Relaxed point defects in Na2Ti3O7 (P21/m)

Each is one defect in a periodic cell, named by the atoms that it adds and removes. Nearby atoms may have rearranged, and its site needn't be the most stable one. Unless it was free, the lattice is the bulk crystal's, which may come from another functional.

O in place of one Na atom (Na15O57Ti24, charge -2, atomic moments summing to 0.9 μB), loosely relaxed in r2SCAN:
96
Lattice="7.4035 0 8.3622 1.732 7.5696 -8.3762 -1.732 7.5696 8.3762" pbc="T T T"
O 3.889 8.508 -3.253
O 1.474 6.594 -2.698
O 1.477 10.431 -2.693
Ti 3.443 6.718 -2.383
Ti 3.441 10.318 -2.371
O 3.224 4.729 -1.598
O 3.248 8.52 -1.357
O 5.153 6.609 -1.345
Ti 0.363 2.834 -1.249
Ti 0.447 6.621 -1.198
Ti 0.443 10.392 -1.195
O 0.528 4.719 -0.72
O 0.546 8.508 -0.661
O 0.535 12.299 -0.718
Ti 6.578 6.615 -0.298
O 2.252 2.829 -0.154
O 2.2 6.605 0.005
O 2.201 10.411 0.015
O 6.808 8.511 0.067
Ti 2.517 4.74 0.232
Ti 2.518 12.263 0.213
Ti 2.481 8.498 0.33
O 8.562 6.632 0.669
Ti 8.731 8.511 1.232
O 3.954 4.707 1.283
O 3.942 12.321 1.291
O 3.89 8.5 1.441
O 5.87 6.621 1.597
O 5.86 10.399 1.599
O 1.348 0.941 1.782
O 1.307 4.699 1.835
O 1.308 12.348 1.839
O 1.26 8.513 1.94
Ti 5.724 4.732 2.085
Ti 5.7 8.509 2.112
Na 2.85 14.221 2.548
Na 3.088 6.514 2.634
Na 3.078 10.474 2.621
Na 2.937 2.584 2.687
O 7.739 4.736 2.72
O 7.674 8.511 2.663
O 5.275 4.795 3.751
O 5.283 8.511 3.796
O 5.273 12.232 3.755
Na 0.542 4.837 4.144
Na 6.771 2.846 4.17
Na 6.927 6.686 4.188
Na 0.56 8.514 4.228
Na 6.931 10.338 4.186
Na 0.528 12.191 4.157
O 2.328 3.482 4.567
O 2.324 13.553 4.554
O 2.198 6.651 4.659
O 2.194 10.386 4.655
Na 4.021 4.747 5.58
O -0.354 6.609 5.626
Na 4.022 8.512 5.624
O -0.359 10.411 5.623
Na 4.002 12.272 5.573
Na 4.415 0.94 5.785
Ti 1.644 6.589 6.307
Ti 1.641 10.445 6.305
O 6.048 2.81 6.496
O 6.114 10.377 6.548
O 6.053 14.214 6.495
O 6.111 6.639 6.551
O 1.482 8.512 6.708
O 1.494 4.721 6.778
O 3.419 2.847 7.039
Ti -1.365 6.618 7.13
O 3.437 6.634 7.104
O 3.438 10.385 7.1
O -1.203 8.51 7.631
Ti 4.845 2.837 8.082
Ti 4.919 6.617 8.091
Ti 4.917 10.405 8.088
O 0.523 6.623 8.229
O 5.108 4.725 8.486
O 5.116 8.51 8.511
O 5.112 12.297 8.48
Ti 0.755 8.511 8.575
O 6.829 2.82 9.047
O 6.842 6.612 9.09
O 6.846 10.41 9.09
Ti 6.999 4.708 9.592
O 2.22 8.505 9.598
Ti 6.977 8.51 9.64
Ti 7.003 12.314 9.592
O 4.177 6.616 10.021
O 4.178 10.407 10.007
Ti 3.966 8.513 10.443
Ti 3.987 4.721 10.464
O 6.004 4.711 11.096
O 5.963 8.506 11.133
O 3.435 8.557 12.093
Na 5.046 6.603 12.544

O in place of one Ti atom (Na16O57Ti23, charge +2, atomic moments summing to 1.7 μB), loosely relaxed in r2SCAN:
96
Lattice="7.4035 0 8.3622 1.732 7.5696 -8.3762 -1.732 7.5696 8.3762" pbc="T T T"
Na 2.163 8.513 -4.059
O 3.971 6.664 -3.741
O 1.409 6.6 -2.714
O 1.38 10.389 -2.748
Ti 3.338 6.633 -2.121
Ti 3.396 10.357 -2.096
O 3.272 4.731 -1.633
O 3.24 8.491 -1.642
Ti 0.398 2.917 -1.274
O 5.164 6.604 -1.287
Ti 0.318 6.634 -1.225
Ti 0.428 10.339 -1.231
O 0.577 4.725 -0.698
O 0.568 8.491 -0.723
O 0.544 12.26 -0.72
Ti 6.629 6.547 -0.349
O 2.252 10.377 -0.159
O 2.343 2.789 -0.106
O 2.316 6.596 -0.099
O 6.898 8.487 0.074
Ti 2.54 4.746 0.251
Ti 2.458 8.482 0.297
Ti 2.51 12.239 0.265
Ti 8.523 8.481 1.085
O 4.035 4.674 1.221
O 3.984 12.163 1.213
O 3.974 8.521 1.268
O 5.92 6.656 1.588
O 5.961 10.363 1.574
O 1.377 4.683 1.841
O 1.372 8.494 1.825
O 1.342 12.308 1.828
O 2.678 0.894 1.894
O 1.375 0.871 2.133
Ti 5.765 4.862 2.102
Ti 5.689 8.533 2.058
O 7.723 4.755 2.718
Na 3.256 6.627 2.661
O 7.8 8.477 2.685
Na 3.305 10.375 2.685
Na 3.102 3.274 2.803
Na 3.421 13.875 2.769
O 5.125 4.896 3.698
O 5.241 8.548 3.726
O 5.155 12.246 3.693
Na 0.623 12.352 4.13
Na 0.51 4.69 4.205
Na 6.849 6.661 4.205
Na 0.82 8.466 4.16
Na 6.766 10.446 4.215
O 2.16 2.672 4.631
O 2.274 6.496 4.616
O 2.281 10.552 4.619
Na 3.914 0.945 5.514
O -0.286 6.554 5.627
O -0.257 10.434 5.654
Na 4.156 12.253 5.661
Na 4.489 4.846 5.819
Na 4.389 8.368 5.776
Ti 1.714 10.478 6.238
Ti 1.753 6.494 6.253
O 6.102 2.852 6.473
O 6.062 6.611 6.51
O 6.065 10.387 6.513
O 6.063 14.136 6.455
O 1.529 8.488 6.604
O 1.507 4.674 6.726
O 3.461 2.821 7.057
Ti -1.347 6.494 7.062
O 3.428 6.642 7.169
O 3.427 10.312 7.16
O -1.124 8.484 7.607
Ti 4.975 10.331 8.039
Ti 4.904 2.871 8.061
Ti 0.639 8.484 8.203
O 0.609 6.609 8.251
Ti 4.821 6.677 8.329
O 5.167 4.707 8.466
O 5.211 8.519 8.476
O 5.102 12.251 8.523
O 6.93 2.785 9.04
O 6.902 14.182 9.021
O 6.837 6.595 9.118
O 6.851 10.404 9.106
Ti 7.039 4.718 9.598
Ti 7.011 12.271 9.589
Ti 6.935 8.505 9.725
O 4.066 6.531 10.021
O 4.28 10.359 10.169
Ti 4.043 4.684 10.447
O 3.37 9.352 10.561
O 6.016 4.68 11.084
O 6.285 8.508 11.32
O 3.415 9.153 11.849
Na 5.246 6.71 12.283
Na 5.418 10.368 12.411

O in place of one Ti atom (Na16O57Ti23, charge -2), loosely relaxed in r2SCAN:
96
Lattice="7.4035 0 8.3622 1.732 7.5696 -8.3762 -1.732 7.5696 8.3762" pbc="T T T"
Na 2.243 8.524 -4.102
O 3.946 6.623 -3.753
O 1.38 6.634 -2.772
O 1.382 10.403 -2.767
Ti 3.405 6.625 -2.1
Ti 3.408 10.406 -2.086
O 3.281 4.788 -1.684
O 3.228 8.516 -1.673
Ti 0.387 6.614 -1.258
O 5.203 6.682 -1.313
Ti 0.388 10.413 -1.255
Ti 0.536 2.784 -1.226
O 0.452 0.946 -0.754
O 0.553 4.757 -0.734
O 0.55 8.514 -0.726
O 0.555 12.271 -0.725
Ti 6.703 6.62 -0.354
O 2.296 2.92 -0.322
O 2.27 6.644 -0.174
O 2.272 10.384 -0.165
Ti 2.507 4.693 0.144
O 6.936 8.515 0.138
Ti 2.508 8.512 0.224
Ti 2.504 12.338 0.156
O 3.976 4.756 1.207
O 3.98 8.514 1.242
Ti 8.787 8.517 1.169
O 3.96 12.281 1.242
O 5.94 6.626 1.626
O 5.942 10.402 1.63
O 1.357 4.729 1.81
O 1.358 8.513 1.829
O 1.341 12.294 1.82
Ti 5.712 4.738 2.037
Ti 5.754 8.513 2.042
O 1.379 0.927 2.108
Na 2.872 14.035 2.494
Na 3.004 3.099 2.586
Na 3.102 6.582 2.573
Na 3.077 10.451 2.561
O 7.741 4.707 2.718
O 7.826 8.509 2.687
O 5.201 4.74 3.701
O 5.273 8.505 3.716
O 5.242 12.26 3.723
Na 0.568 4.694 4.188
Na 6.779 6.614 4.16
Na 0.437 8.515 4.165
Na 6.776 10.412 4.165
Na 0.567 12.33 4.182
Na 6.795 2.975 4.284
O 2.212 2.84 4.636
O 2.279 6.258 4.613
O 2.268 10.76 4.602
Na 3.869 0.944 5.331
Na 3.943 12.28 5.536
Na 3.98 4.761 5.574
O -0.313 6.623 5.576
O -0.325 10.396 5.557
Na 4.232 8.513 5.706
O 1.716 8.513 6.105
Ti 1.676 6.663 6.214
Ti 1.674 10.361 6.208
O 6.048 6.655 6.52
O 6.051 10.363 6.522
O 6.126 2.936 6.561
O 6.135 14.098 6.563
O 1.549 4.676 6.713
O 3.47 2.783 7.074
O 3.422 6.637 7.122
O 3.42 10.388 7.114
Ti -1.192 6.677 7.167
Ti 4.972 2.839 8.029
O 0.564 6.548 8.099
Ti 4.885 6.63 8.114
Ti 4.883 10.396 8.108
O 5.119 4.74 8.518
O 5.117 8.513 8.505
O 5.118 12.287 8.509
O 6.919 2.844 9.089
O 6.856 6.628 9.056
O 6.853 10.4 9.057
O 6.913 14.183 9.088
Ti 7.024 4.734 9.597
Ti 7.028 8.514 9.552
Ti 7.015 12.294 9.594
O 0.956 8.626 9.81
O 4.11 6.668 10.015
O 4.109 10.359 10.01
Ti 3.972 4.72 10.424
Ti 4.063 8.511 10.639
O 1.976 8.533 10.881
O 6.029 4.757 11.097
O 6.061 8.516 11.061
O 3.88 8.504 12.352
Na 5.066 6.477 12.669

O in place of one Ti atom (Na16O57Ti23, charge -4), loosely relaxed in r2SCAN:
96
Lattice="7.4035 0 8.3622 1.732 7.5696 -8.3762 -1.732 7.5696 8.3762" pbc="T T T"
Na 2.1 8.516 -4.084
O 3.909 6.587 -3.809
O 1.352 6.615 -2.789
O 1.352 10.417 -2.789
Ti 3.404 6.622 -2.145
Ti 3.405 10.41 -2.146
O 3.224 8.516 -1.753
O 3.262 4.778 -1.677
O 5.195 6.638 -1.371
Ti 0.374 6.613 -1.26
Ti 0.374 10.419 -1.26
Ti 0.507 2.775 -1.19
O 0.552 8.516 -0.768
O 0.399 0.946 -0.733
O 0.55 4.756 -0.729
O 0.549 12.275 -0.73
Ti 6.669 6.637 -0.353
O 2.272 2.915 -0.248
O 2.274 6.644 -0.206
O 2.274 10.39 -0.206
O 6.815 8.516 0.066
Ti 2.497 4.708 0.166
Ti 2.507 8.516 0.196
Ti 2.497 12.325 0.165
O 8.603 6.614 0.715
O 3.996 8.516 1.134
O 3.955 4.726 1.247
O 3.955 12.305 1.247
Ti 8.789 8.516 1.257
O 5.892 6.62 1.599
O 5.892 10.413 1.6
O 1.341 4.734 1.806
O 1.412 8.517 1.796
O 1.34 12.296 1.806
Ti 5.689 4.731 2.062
Ti 5.75 8.516 2.053
O 1.092 0.947 2.187
Na 2.608 2.623 2.2
Na 2.601 14.404 2.197
Na 3.222 6.604 2.627
Na 3.222 10.427 2.626
O 7.596 8.516 2.726
O 7.791 4.753 2.752
O 5.258 4.847 3.744
O 5.05 8.516 3.666
O 5.259 12.187 3.745
Na 0.634 4.705 4.145
Na 0.633 12.326 4.145
Na 6.783 6.616 4.153
Na 0.527 8.515 4.168
Na 6.785 10.417 4.152
Na 6.863 2.985 4.283
O 2.179 2.874 4.567
O 2.28 6.314 4.639
O 2.281 10.718 4.637
Na 3.936 0.947 5.207
Na 3.98 4.768 5.561
O -0.303 6.64 5.61
O -0.302 10.393 5.611
Na 3.98 12.265 5.56
Na 4.181 8.516 5.742
O 1.717 8.516 6.171
Ti 1.664 6.666 6.256
Ti 1.666 10.367 6.254
O 6.03 6.664 6.54
O 6.03 10.368 6.54
O 6.124 2.975 6.573
O 6.126 14.059 6.573
O 1.53 4.683 6.698
O 3.463 2.823 7.006
O 3.414 6.632 7.172
Ti -1.222 6.687 7.187
O 3.415 10.401 7.173
Ti 4.938 2.825 8.024
O 0.54 6.548 8.13
Ti 4.878 6.639 8.173
Ti 4.879 10.394 8.173
O 5.109 4.742 8.534
O 5.141 8.516 8.544
O 5.109 12.29 8.534
O 6.87 2.848 9.091
O 6.872 6.622 9.054
O 6.873 10.41 9.055
Ti 7 4.725 9.6
O 2.279 8.518 9.628
Ti 7.038 8.516 9.569
Ti 7 12.307 9.6
O 4.241 6.623 10.107
O 4.242 10.41 10.108
Ti 3.957 4.733 10.438
Ti 4.005 8.517 10.705
O 6.059 4.71 11.128
O 2.181 8.507 11.118
O 6.208 8.512 11.093
O 4.143 8.522 12.493
Na 5.131 6.487 12.657

O in place of one Ti atom (Na16O57Ti23, charge +3, atomic moments summing to 2.5 μB), loosely relaxed in r2SCAN:
96
Lattice="7.4035 0 8.3622 1.732 7.5696 -8.3762 -1.732 7.5696 8.3762" pbc="T T T"
Na 2.188 8.514 -4.062
O 3.99 6.675 -3.722
O 1.42 6.604 -2.726
O 1.39 10.396 -2.731
Ti 3.373 6.639 -2.102
Ti 3.393 10.36 -2.088
O 3.267 4.734 -1.634
O 3.238 8.496 -1.625
Ti 0.398 2.911 -1.281
O 5.174 6.606 -1.269
Ti 0.389 6.639 -1.233
Ti 0.438 10.347 -1.215
O 0.574 4.727 -0.703
O 0.574 8.492 -0.722
O 0.566 12.265 -0.698
Ti 6.64 6.549 -0.331
O 2.332 2.797 -0.11
O 2.29 6.6 -0.108
O 2.276 10.395 -0.121
O 6.903 8.488 0.093
Ti 2.547 4.742 0.249
Ti 2.456 8.488 0.308
Ti 2.522 12.267 0.263
Ti 8.53 8.487 1.108
O 4.039 4.686 1.209
O 4.052 12.307 1.196
O 3.968 8.509 1.277
O 5.933 6.645 1.605
O 5.946 10.36 1.591
O 1.368 4.688 1.836
O 1.355 8.491 1.83
O 1.373 12.304 1.83
O 2.673 0.893 1.889
O 1.372 0.885 2.119
Ti 5.771 4.844 2.102
Ti 5.683 8.511 2.066
O 7.733 4.75 2.725
Na 3.243 6.626 2.659
O 7.795 8.492 2.701
Na 3.254 10.38 2.655
Na 3.133 3.319 2.836
Na 3.401 13.887 2.794
O 5.115 4.843 3.691
O 5.235 8.528 3.73
O 5.182 12.241 3.699
Na 0.635 12.358 4.143
Na 0.509 4.687 4.196
Na 6.845 6.658 4.209
Na 0.77 8.47 4.162
Na 6.781 10.379 4.247
O 2.169 2.68 4.643
O 2.271 6.502 4.616
O 2.293 10.538 4.622
Na 3.911 0.957 5.51
O -0.283 6.555 5.643
Na 4.26 8.446 5.709
O -0.26 10.424 5.651
Na 4.168 12.252 5.666
Na 4.427 4.779 5.78
Ti 1.708 6.5 6.236
Ti 1.714 10.48 6.237
O 6.096 2.844 6.477
O 6.073 6.597 6.511
O 6.08 10.39 6.526
O 6.077 14.137 6.472
O 1.533 8.493 6.617
O 1.511 4.683 6.731
O 3.458 2.818 7.07
Ti -1.345 6.504 7.091
O 3.431 6.639 7.138
O 3.434 10.327 7.155
O -1.13 8.491 7.621
Ti 4.912 2.862 8.048
Ti 4.974 10.33 8.04
Ti 4.921 6.668 8.115
Ti 0.642 8.496 8.218
O 0.604 6.616 8.252
O 5.162 4.704 8.463
O 5.211 8.494 8.457
O 5.121 12.249 8.531
O 6.923 2.797 9.05
O 6.909 14.182 9.038
O 6.831 6.595 9.092
O 6.852 10.393 9.116
Ti 7.044 4.726 9.579
Ti 7.025 12.26 9.606
Ti 6.925 8.489 9.729
O 3.937 6.561 9.921
O 4.284 10.352 10.152
Ti 4.077 4.62 10.464
O 3.358 9.352 10.534
O 5.989 4.756 11.07
O 6.231 8.434 11.31
O 3.414 9.113 11.809
Na 5.253 6.663 12.425
Na 5.409 10.348 12.4

O in place of one Ti atom (Na16O57Ti23, charge +1, atomic moments summing to 0.9 μB), loosely relaxed in r2SCAN:
96
Lattice="7.4035 0 8.3622 1.732 7.5696 -8.3762 -1.732 7.5696 8.3762" pbc="T T T"
Na 2.258 8.499 -4.145
O 4.002 6.64 -3.726
O 1.396 10.387 -2.768
O 1.422 6.596 -2.724
Ti 3.353 6.628 -2.109
Ti 3.42 10.367 -2.097
O 3.243 8.493 -1.657
O 3.279 4.724 -1.632
Ti 0.398 2.893 -1.266
O 5.167 6.627 -1.257
Ti 0.443 10.344 -1.251
Ti 0.328 6.633 -1.237
O 0.566 4.726 -0.705
O 0.574 8.493 -0.735
O 0.536 12.26 -0.735
Ti 6.649 6.575 -0.322
O 2.257 10.381 -0.174
O 2.299 2.814 -0.125
O 2.317 6.6 -0.107
O 6.935 8.484 0.123
Ti 2.526 4.745 0.242
Ti 2.495 12.247 0.248
Ti 2.476 8.486 0.284
O 4.007 4.66 1.245
O 3.99 8.522 1.247
Ti 8.644 8.475 1.167
O 3.971 12.186 1.205
O 5.905 6.644 1.617
O 5.947 10.371 1.594
O 1.357 4.697 1.836
O 1.384 8.499 1.812
O 1.336 12.3 1.82
O 1.324 0.891 1.953
Ti 5.744 4.846 2.112
Ti 5.714 8.531 2.067
Na 2.975 3.097 2.663
O 7.726 4.741 2.724
Na 3.251 6.627 2.668
O 7.768 8.477 2.706
Na 3.31 10.372 2.701
Na 3.349 13.946 2.701
O 5.147 4.888 3.723
O 5.214 8.554 3.723
O 5.137 12.249 3.69
Na 0.639 12.337 4.144
Na 0.543 4.728 4.2
Na 6.852 6.659 4.203
Na 0.817 8.476 4.161
Na 6.776 10.44 4.2
O 2.202 2.687 4.633
O 2.263 6.585 4.64
O 2.256 10.486 4.64
Na 3.946 0.942 5.523
O -0.307 6.573 5.61
O -0.269 10.424 5.654
Na 4.141 12.295 5.666
Na 4.355 8.38 5.773
Na 4.489 4.813 5.853
Ti 1.744 6.541 6.286
Ti 1.701 10.44 6.273
O 6.096 2.839 6.479
O 6.07 6.609 6.499
O 6.076 10.389 6.499
O 6.053 14.152 6.465
O 1.516 4.686 6.706
O 1.524 8.494 6.713
O 3.466 2.793 7.083
Ti -1.341 6.519 7.063
O 3.435 6.634 7.172
O 3.438 10.333 7.155
O -1.153 8.486 7.621
Ti 4.989 10.339 8.03
Ti 4.925 2.839 8.087
O 0.559 6.587 8.212
Ti 4.829 6.675 8.329
Ti 0.601 8.484 8.36
O 5.155 4.704 8.465
O 5.219 8.52 8.46
O 5.092 12.248 8.533
O 6.896 2.801 9.043
O 6.87 14.165 9.027
O 6.834 6.6 9.105
O 6.855 10.403 9.091
Ti 7.018 4.714 9.592
Ti 6.999 12.275 9.587
Ti 6.95 8.51 9.705
O 4.071 6.544 10.019
O 4.269 10.347 10.163
O 1.032 8.469 10.251
Ti 4.022 4.695 10.442
O 3.412 9.309 10.583
O 6.005 4.697 11.089
O 6.297 8.514 11.3
O 3.485 9.125 11.869
Na 5.222 6.733 12.285
Na 5.431 10.372 12.412

O in place of one Ti atom (Na16O57Ti23, charge -1, atomic moments summing to 0.9 μB), loosely relaxed in r2SCAN:
96
Lattice="7.4035 0 8.3622 1.732 7.5696 -8.3762 -1.732 7.5696 8.3762" pbc="T T T"
Na 2.242 8.516 -4.096
O 3.949 6.665 -3.736
O 1.387 6.631 -2.762
O 1.386 10.4 -2.764
Ti 3.395 6.616 -2.089
Ti 3.397 10.412 -2.092
O 3.269 4.781 -1.675
O 3.238 8.515 -1.657
O 5.193 6.657 -1.298
Ti 0.397 10.429 -1.25
Ti 0.54 2.783 -1.21
Ti 0.394 6.602 -1.25
O 0.455 0.947 -0.737
O 0.556 4.749 -0.719
O 0.55 8.516 -0.716
O 0.557 12.284 -0.719
Ti 6.695 6.595 -0.356
O 2.306 2.903 -0.29
O 2.269 6.643 -0.159
O 2.269 10.388 -0.161
O 6.909 8.517 0.123
Ti 2.517 4.683 0.164
Ti 2.526 8.516 0.197
Ti 2.518 12.346 0.157
Ti 8.638 8.515 1.112
O 3.998 4.773 1.197
O 3.976 8.519 1.248
O 3.993 12.264 1.202
O 5.947 6.63 1.642
O 5.948 10.403 1.641
O 1.364 4.718 1.829
O 1.367 8.519 1.842
O 1.363 12.312 1.829
Ti 5.739 4.752 2.037
Ti 5.729 8.517 2.05
O 1.337 0.919 2.077
Na 3.056 6.612 2.549
Na 3.048 10.432 2.549
Na 3.234 3.223 2.745
O 7.74 4.698 2.713
O 7.817 8.515 2.7
Na 3.175 13.825 2.723
O 5.18 4.683 3.689
O 5.261 8.514 3.723
O 5.186 12.34 3.694
Na 0.545 4.7 4.194
Na 6.777 6.621 4.165
Na 0.442 8.517 4.171
Na 6.775 10.413 4.165
Na 0.541 12.323 4.197
Na 6.765 2.96 4.299
O 2.211 2.783 4.634
O 2.276 6.262 4.603
O 2.272 10.769 4.605
Na 3.898 0.94 5.444
Na 4 4.8 5.595
O -0.323 6.637 5.577
O -0.324 10.395 5.576
Na 3.987 12.237 5.587
Na 4.191 8.516 5.693
O 1.717 8.516 6.11
Ti 1.675 6.667 6.2
Ti 1.673 10.365 6.204
O 6.058 6.64 6.52
O 6.06 10.387 6.52
O 6.123 2.915 6.564
O 6.122 14.125 6.56
O 1.536 4.681 6.699
O 3.461 2.806 7.074
O 3.426 6.647 7.112
O 3.426 10.384 7.11
Ti -1.195 6.681 7.165
Ti 4.961 2.868 8.022
O 0.573 6.558 8.088
Ti 4.888 6.636 8.099
Ti 4.889 10.398 8.095
O 5.126 4.748 8.509
O 5.142 8.517 8.496
O 5.127 12.285 8.506
O 6.907 2.845 9.096
O 6.869 6.632 9.067
O 6.87 10.401 9.067
O 6.904 14.185 9.092
Ti 7.082 8.517 9.525
Ti 7.04 4.738 9.6
Ti 7.04 12.294 9.599
O 0.781 8.523 9.741
O 4.092 6.678 9.991
O 4.094 10.357 9.988
Ti 4 4.713 10.416
O 1.804 8.522 10.598
Ti 4.219 8.518 10.579
O 6.011 4.767 11.089
O 6.066 8.517 11.071
O 3.722 8.523 12.233
Na 5.031 6.504 12.67

O in place of one Ti atom (Na16O57Ti23, charge -3, atomic moments summing to 0.8 μB), loosely relaxed in r2SCAN:
96
Lattice="7.4035 0 8.3622 1.732 7.5696 -8.3762 -1.732 7.5696 8.3762" pbc="T T T"
Na 2.071 8.521 -4.056
O 3.943 6.582 -3.787
O 1.376 6.606 -2.789
O 1.377 10.425 -2.788
Ti 3.408 6.611 -2.13
Ti 3.415 10.413 -2.138
O 3.264 4.769 -1.669
O 3.236 8.514 -1.742
Ti 0.393 6.601 -1.261
O 5.194 6.634 -1.345
Ti 0.398 10.429 -1.259
Ti 0.514 2.769 -1.178
O 0.555 8.515 -0.76
O 0.417 0.947 -0.703
O 0.554 4.749 -0.733
O 0.553 12.281 -0.729
Ti 6.676 6.643 -0.339
O 2.275 2.909 -0.229
O 2.28 6.64 -0.197
O 2.277 10.386 -0.207
O 6.817 8.52 0.083
Ti 2.5 4.703 0.18
Ti 2.526 8.513 0.183
Ti 2.508 12.317 0.17
O 8.619 6.612 0.739
O 3.997 8.521 1.14
O 3.958 4.699 1.257
Ti 8.791 8.525 1.271
O 3.95 12.32 1.264
O 5.889 6.619 1.607
O 5.89 10.428 1.622
O 1.341 4.731 1.812
O 1.406 8.518 1.806
O 1.332 12.244 1.812
Ti 5.692 4.744 2.059
Ti 5.758 8.524 2.065
O 1.1 0.969 2.205
Na 2.582 2.662 2.293
Na 2.328 14.236 2.322
Na 3.225 6.625 2.635
Na 3.203 10.41 2.624
O 7.597 8.517 2.738
O 7.779 4.733 2.754
O 5.256 4.833 3.741
O 5.046 8.519 3.668
O 5.271 12.249 3.746
Na 0.607 4.732 4.161
Na 6.768 6.622 4.162
Na 0.521 8.506 4.174
Na 6.785 10.44 4.152
Na 0.582 12.265 4.198
Na 6.814 3.053 4.317
O 2.233 2.851 4.584
O 2.267 6.334 4.637
O 2.278 10.695 4.643
Na 3.99 0.961 5.409
Na 3.96 4.765 5.54
Na 3.951 12.272 5.532
O -0.309 6.653 5.626
O -0.312 10.379 5.616
Na 4.176 8.518 5.728
O 1.704 8.514 6.208
Ti 1.668 6.668 6.259
Ti 1.67 10.36 6.263
O 6.054 6.662 6.518
O 6.052 10.376 6.525
O 6.12 2.94 6.583
O 6.126 14.116 6.576
O 1.531 4.688 6.704
O 3.458 2.829 7.034
O 3.425 6.637 7.156
Ti -1.217 6.694 7.206
O 3.424 10.395 7.168
Ti 4.944 2.832 8.042
Ti 4.905 6.635 8.132
Ti 4.911 10.404 8.132
O 0.551 6.553 8.171
O 5.12 4.747 8.523
O 5.167 8.521 8.521
O 5.126 12.292 8.526
O 6.891 6.624 9.037
O 6.869 2.854 9.105
O 6.88 10.399 9.055
Ti 7.078 8.509 9.534
O 2.351 8.73 9.483
Ti 7.002 4.727 9.601
Ti 6.995 12.298 9.606
O 4.237 6.645 10.046
O 4.249 10.407 10.08
Ti 3.959 4.743 10.437
Ti 4.178 8.523 10.637
O 2.168 8.192 10.695
O 6.048 4.748 11.12
O 6.155 8.434 11.068
O 3.97 8.648 12.367
Na 5.1 6.515 12.667

Na in place of one O atom (Na17O55Ti24, charge +1), loosely relaxed in r2SCAN:
96
Lattice="7.4035 0 8.3622 1.732 7.5696 -8.3762 -1.732 7.5696 8.3762" pbc="T T T"
Na 2.493 8.515 -4.254
O 3.946 6.582 -3.718
O 1.383 6.79 -2.694
O 1.383 10.235 -2.695
Ti 3.386 6.631 -2.076
Ti 3.387 10.395 -2.077
O 3.197 4.743 -1.655
O 3.291 8.513 -1.588
Ti 0.384 2.804 -1.206
O 5.156 6.615 -1.209
Ti 0.443 6.56 -1.14
Ti 0.442 10.465 -1.14
O 0.557 4.697 -0.686
O 0.559 12.329 -0.686
Ti 6.625 6.62 -0.212
O 2.293 2.833 -0.119
O 2.267 6.636 -0.112
O 2.268 10.39 -0.114
O 6.862 8.513 0.208
Ti 2.498 4.712 0.276
Ti 2.576 8.512 0.285
Ti 2.498 12.315 0.275
O 8.596 6.62 0.743
O 3.98 4.722 1.255
Ti 8.749 8.513 1.281
O 3.981 12.304 1.254
O 3.991 8.514 1.396
O 5.927 6.603 1.709
O 5.928 10.424 1.709
O 1.353 4.763 1.846
O 1.346 8.514 1.812
O 1.354 12.264 1.845
O 1.365 0.944 1.859
Ti 5.728 4.684 2.067
Ti 5.78 8.513 2.178
Na 3.175 6.587 2.638
Na 3.174 10.441 2.638
Na 3.338 2.799 2.728
Na 3.336 14.225 2.728
O 7.763 4.675 2.756
O 7.792 8.512 2.816
O 5.201 4.615 3.728
O 5.201 12.412 3.727
O 5.318 8.512 3.858
Na 0.682 4.758 4.137
Na 0.684 12.263 4.135
Na 6.826 2.788 4.207
Na 6.841 6.215 4.203
Na 0.587 8.512 4.168
Na 6.842 10.811 4.203
O 2.196 6.648 4.645
O 2.197 10.379 4.646
O 2.215 2.873 4.657
Na 7.091 8.512 5.264
Na 3.893 8.514 5.579
Na 4.063 4.654 5.664
O -0.341 6.631 5.666
O -0.341 10.394 5.666
Na 4.062 12.37 5.662
Na 4.307 0.945 5.781
Ti 1.632 6.618 6.291
Ti 1.632 10.408 6.292
O 6.129 6.752 6.534
O 6.128 10.273 6.534
O 6.052 2.793 6.57
O 6.052 14.233 6.569
O 1.466 4.713 6.721
O 1.522 8.513 6.739
O 3.441 6.586 7.085
O 3.441 10.439 7.086
O 3.424 2.841 7.168
Ti -1.348 6.652 7.171
O -1.179 8.513 7.708
Ti 4.91 6.642 8.068
Ti 4.911 10.383 8.068
Ti 4.893 2.836 8.165
O 0.562 6.624 8.257
O 5.158 4.741 8.512
O 5.139 8.513 8.502
O 5.158 12.285 8.512
Ti 0.794 8.514 8.664
O 6.864 2.836 9.119
O 6.895 6.639 9.065
O 6.895 10.388 9.065
Ti 7.005 4.734 9.625
O 2.265 8.512 9.632
Ti 7.022 8.514 9.615
Ti 7.005 12.291 9.626
O 4.185 6.635 9.981
O 4.185 10.391 9.981
Ti 3.997 4.773 10.443
Ti 4.05 8.513 10.467
O 6.03 4.78 11.132
O 5.994 8.514 11.126
O 3.447 8.512 12.101
Na 5.097 6.67 12.582
